Relaxed surfaces of LiSi3P3 (Pbam)

Miller indices refer to the conventional cell with roughly a = 9.8 Å, b = 15.5 Å, c = 3.5 Å. A slab's termination, or an adsorbate's site, needn't be the most stable one. Unless it was free, the lattice is the bulk crystal's, which may come from another functional.

A (010) slab (4 Li, 12 P and 12 Si atoms), relaxed in r2SCAN:
28
Lattice="3.5285 0 0 0 9.8301 0 0 0 29.9697" pbc="T T F"
P 1.764 8.743 6.967
Li 1.764 1.183 7.768
Si 0 8.108 8.153
P 0 5.845 8.645
P 1.764 2.17 10.047
Si 1.764 5.913 10.057
Si 0 8.722 10.414
Si 0 1.122 11.02
Si 1.764 4.028 11.415
P 1.764 7.747 11.463
P 0 4.034 12.823
Si 0 1.776 13.256
Li 1.764 8.281 14.132
P 1.764 1.133 14.457
P 1.764 6.048 15.512
Li 1.764 3.366 15.838
Si 0 6.691 16.714
P 0 8.949 17.147
P 1.764 2.832 18.507
Si 1.764 8.943 18.555
Si 0 6.037 18.95
Si 0 3.807 19.556
Si 1.764 0.998 19.913
P 1.764 7.085 19.923
P 0 0.93 21.325
Si 0 3.193 21.817
Li 1.764 6.098 22.201
P 1.764 3.828 23.002
